Relaxed structures from a DFT study of one impact of a neutral 25 eV Ar atom on initially bare Si(100), with buckled dimers (p(2×2)), after adding 10.2 Cl per nm²; incident along the normal, aimed at a point 0.1 Å from the highest atom, on a line that passes 0.10 Å from Cl 1.0 Å above the top and 1.68 Å from Si at the top

They can include metastable forms, forms that only their symmetry keeps from distorting, and reference structures, such as a clean host or a free molecule. Many lattices were held, and may come from another functional. Learned potentials proposed many of the starting structures, and made any amorphous part.

A slab after an impact (24 Cl, 32 H and 144 Si atoms), relaxed in r2SCAN with the first 64 atoms held:
200
Lattice="10.8715 10.8715 0 -10.8715 10.8715 0 0 0 29.7" pbc="T T F"
H -1.903 3.509 2
H 3.515 3.532 2.007
H -0.791 4.621 2
H 4.622 4.638 2.007
H -4.622 6.233 2.007
H 0.791 6.251 2
H -3.515 7.339 2.007
H 1.903 7.362 2
H -7.338 8.945 2
H 3.533 8.945 2
H -1.92 8.968 2.007
H 8.951 8.968 2.007
H -6.227 10.056 2
H -0.814 10.074 2.007
H 4.644 10.056 2
H 10.057 10.074 2.007
H -10.057 11.669 2.007
H -4.644 11.687 2
H 0.814 11.669 2.007
H 6.227 11.687 2
H -8.951 12.775 2.007
H -3.533 12.798 2
H 1.92 12.775 2.007
H 7.338 12.798 2
H -1.903 14.381 2
H 3.515 14.404 2.007
H -0.791 15.492 2
H 4.621 15.51 2.007
H -4.622 17.105 2.007
H 0.791 17.123 2
H -3.515 18.211 2.007
H 1.903 18.234 2
Si 0 0 2.928
Si -2.718 2.718 2.928
Si 2.718 2.718 2.928
Si -5.436 5.436 2.928
Si 0 5.436 2.928
Si 5.436 5.436 2.928
Si -8.154 8.154 2.928
Si -2.718 8.154 2.928
Si 2.718 8.154 2.928
Si 8.154 8.154 2.928
Si -5.436 10.872 2.928
Si 0 10.872 2.928
Si 5.436 10.872 2.928
Si -2.718 13.589 2.928
Si 2.718 13.589 2.928
Si 0 16.307 2.928
Si -1.359 1.359 4.287
Si -4.077 4.077 4.287
Si 1.359 4.077 4.287
Si -6.795 6.795 4.287
Si -1.359 6.795 4.287
Si 4.077 6.795 4.287
Si -9.513 9.513 4.287
Si -4.077 9.513 4.287
Si 1.359 9.513 4.287
Si 6.795 9.513 4.287
Si -6.795 12.231 4.287
Si -1.359 12.231 4.287
Si 4.077 12.231 4.287
Si -4.077 14.948 4.287
Si 1.359 14.948 4.287
Si -1.359 17.666 4.287
Si -2.713 5.434 5.636
Si 0.003 8.144 5.638
Si 5.433 8.157 5.636
Si -8.163 10.895 5.64
Si -2.724 10.853 5.645
Si 2.714 10.883 5.615
Si 8.16 10.859 5.644
Si -5.444 13.575 5.641
Si 0.002 13.598 5.627
Si 5.444 13.579 5.636
Si -2.705 16.301 5.602
Si 2.715 16.316 5.649
Si -0.001 19.029 5.63
Si 0.008 2.726 5.652
Si 2.709 5.432 5.662
Si -5.428 8.155 5.652
Si -4.072 17.624 6.937
Si 1.366 1.377 7.032
Si -1.34 4.102 7.001
Si -4.067 6.77 7.007
Si 1.358 6.818 7.026
Si -6.792 9.548 6.976
Si -1.364 9.482 6.995
Si 4.073 9.548 6.966
Si -4.105 12.197 6.995
Si 1.364 12.237 6.961
Si 6.79 12.205 6.995
Si -6.826 14.898 7.009
Si 4.087 14.944 6.98
Si -1.348 14.973 6.963
Si 1.35 17.698 6.999
Si -1.347 20.374 7.004
Si -2.695 2.7 8.301
Si -8.153 8.22 8.32
Si 2.722 8.232 8.338
Si 0.003 10.875 8.291
Si -2.71 13.583 8.253
Si 2.725 13.583 8.321
Si -5.418 16.251 8.277
Si -2.726 18.968 8.29
Si 0.002 5.46 8.405
Si -2.689 8.098 8.381
Si -10.855 10.871 8.37
Si -5.476 10.867 8.409
Si 5.4 10.88 8.371
Si -0.012 16.336 8.351
Si 5.445 16.278 8.358
Si -8.161 13.571 8.468
Si 4.131 6.812 9.544
Si -6.812 6.837 9.622
Si 6.753 9.408 9.612
Si -1.34 12.271 9.592
Si -4.088 14.851 9.629
Si 1.382 14.965 9.645
Si -1.357 1.369 9.691
Si -4.084 9.454 9.676
Si 1.376 9.634 9.711
Si 6.836 14.878 9.686
Si -1.41 17.658 9.727
Si 1.347 4.121 9.795
Si -1.319 6.796 9.837
Si -9.463 9.567 9.756
Si 4.054 12.274 9.754
Si -6.828 12.181 9.891
Si 8.079 10.791 10.883
Si -2.722 10.897 10.875
Si 2.799 5.578 10.982
Si 5.424 8.081 11.029
Si -0.012 13.638 10.963
Si -2.824 16.237 11.009
Si 2.74 16.337 10.977
Si 0.021 19.045 11
Si -0.036 2.725 11.125
Si -2.714 5.339 11.109
Si -5.434 8.093 11.052
Si 0.108 8.235 11.11
Si 5.463 13.575 11.119
Si 2.692 10.988 11.172
Si -5.385 13.553 11.153
Si -8.185 10.831 11.359
Si 4.523 4.558 12.222
Si -4.558 6.226 12.188
Si 9.564 9.621 12.239
Si -1.223 9.778 12.225
Si 4.576 15.476 12.243
Si -4.637 17.077 12.227
Si 1.987 7.413 12.273
Si 3.779 9.143 12.295
Si 6.611 11.901 12.325
Si -1.496 14.851 12.327
Si 1.255 17.59 12.348
Si -4.029 12.067 12.435
Si -1.591 3.827 12.533
Si 1.398 12.563 12.512
Si -6.807 9.211 12.577
Si 1.257 1.493 12.672
Cl -2.503 8.743 13.475
Cl -2.279 19.166 13.482
Si -0.398 11.498 13.603
Si 8.316 12.811 13.603
Si -2.256 13.042 13.629
Si 0.068 15.989 13.576
Si 5.128 10.528 13.667
Si 10.237 11.348 13.675
Si -5.421 10.684 13.797
Si 2.915 18.315 13.81
Si 3.372 7.202 14.136
Si 1.764 14.442 14.072
Cl -4.165 6.31 14.235
Si 1.691 3.215 14.347
Si 3.519 4.758 14.325
Si 3.619 15.971 14.321
Cl -4.048 16.867 14.252
Si -0.33 4.532 14.388
Cl -0.148 6.577 14.355
Cl -6.712 12.124 14.549
Cl 3.926 11.904 14.647
Cl 6.12 9.595 15.197
Cl -0.111 10.593 15.435
Cl -0.562 16.775 15.379
Cl -4.639 9.924 15.534
Cl 7.457 13.09 15.455
Cl 2.32 19.288 15.534
Cl 10.395 10.602 15.586
Cl -2.766 13.555 15.574
Cl 2.638 8.105 15.859
Cl 1.293 13.647 15.928
Cl 1.673 2.378 16.246
Si -5.975 15.374 16.181
Cl -1.115 4.253 16.258
Si 4.178 15.95 16.642
Cl 5.376 6.155 17.242
Cl -5.332 6.476 17.242
Cl 4.803 14.136 17.322
Cl -5.997 13.853 17.518
Cl 2.453 16.423 17.629
